Relaxed surfaces of Fe2CoB2 (P4/mbm)

Miller indices refer to the conventional cell with roughly a = 5.5 Å, c = 2.9 Å. A slab's termination, or an adsorbate's site, needn't be the most stable one. Unless it was free, the lattice is the bulk crystal's, which may come from another functional.

A (201) slab with CO added as an adsorbate (B40CCo20Fe40O, net moment 103.6 μB), relaxed in RPBE with the first 52 atoms held:
102
Lattice="5.4998 8.025 0 -5.4998 8.025 0 0 0 23.0953" pbc="T T F"
B -2.052 3.605 5.91
B -0.698 7.617 5.91
B 4.802 7.617 5.91
B -2.052 11.63 5.91
Fe -1.037 5.492 6.101
Fe -1.713 9.504 6.101
Fe 3.787 9.504 6.101
Fe -1.037 13.517 6.101
Co -0.019 3.255 6.361
Co -2.731 7.267 6.361
Co 2.769 7.267 6.361
Co -0.019 11.28 6.361
B 0.706 6.739 6.451
B -3.456 10.752 6.451
B 2.044 10.752 6.451
B 0.706 14.764 6.451
Fe 1.884 4.902 6.619
Fe -4.633 8.914 6.619
Fe 0.866 8.914 6.619
Fe 1.884 12.927 6.619
B -0.642 1.754 7.855
B -2.108 5.767 7.855
B 3.392 5.767 7.855
B -0.642 9.779 7.855
Fe -1.809 3.592 8.032
Fe -0.941 7.604 8.032
Fe 4.559 7.604 8.032
Fe -1.809 11.617 8.032
Co 0.013 5.289 8.271
Co -2.762 9.301 8.271
Co 2.737 9.301 8.271
Co 0.013 13.314 8.271
Fe 0.961 3 8.593
Fe -3.711 7.012 8.593
Fe 1.789 7.012 8.593
Fe 0.961 11.025 8.593
B 2.091 4.862 8.76
B -4.841 8.875 8.76
B 0.659 8.875 8.76
B 2.091 12.887 8.76
B -0.646 3.88 9.835
B -2.104 7.893 9.835
B 3.396 7.893 9.835
B -0.646 11.905 9.835
Fe -0.939 1.728 9.98
Fe -1.811 5.74 9.98
Fe 3.689 5.74 9.98
Fe -0.939 9.753 9.98
Co 0 7.448 10.298
Co -2.75 11.46 10.298
Co 2.75 11.46 10.298
Co 0 15.473 10.298
Fe 0.943 5.143 10.615
Fe -3.689 9.156 10.616
Fe 1.807 9.156 10.615
Fe 0.94 13.167 10.614
B 0.643 2.991 10.762
B -3.394 7 10.757
B 2.104 7.006 10.764
B 0.639 11.013 10.763
B -0.65 6.028 11.835
B -2.086 10.036 11.827
B 3.403 10.035 11.826
B -0.656 14.052 11.832
Fe -0.958 3.872 12.005
Fe -1.791 7.881 11.998
Fe 3.703 7.887 12.002
Fe -0.962 11.913 12.001
Co -0.018 1.578 12.315
Co -2.735 5.588 12.318
Co 2.759 5.609 12.331
Co -0.026 9.622 12.33
Fe 1.806 3.288 12.561
Fe -4.55 7.296 12.559
Fe 0.948 7.332 12.582
Fe 1.807 11.294 12.573
B 0.646 5.129 12.738
B -3.394 9.135 12.735
B 0.649 13.143 12.738
B 2.104 9.15 12.759
Fe -0.853 6.001 13.971
Fe -1.89 10.008 13.96
Fe 3.639 10 13.968
Fe -0.85 14.012 13.969
B -0.688 8.184 14.064
B 4.823 8.157 14.109
B -2.049 12.186 14.125
Co 0.024 3.633 14.239
B -2.035 4.148 14.161
Co -2.759 7.637 14.23
Co 2.762 7.613 14.249
Co 0.008 11.635 14.219
Fe 1.711 5.401 14.505
Fe -4.456 9.414 14.488
Fe 1.724 13.418 14.491
Fe 1.041 9.368 14.568
B 2.054 3.277 14.685
B -4.786 7.28 14.685
B 0.696 7.285 14.683
B 2.05 11.286 14.656
C 1.157 9.423 16.351
O 1.24 9.445 17.509
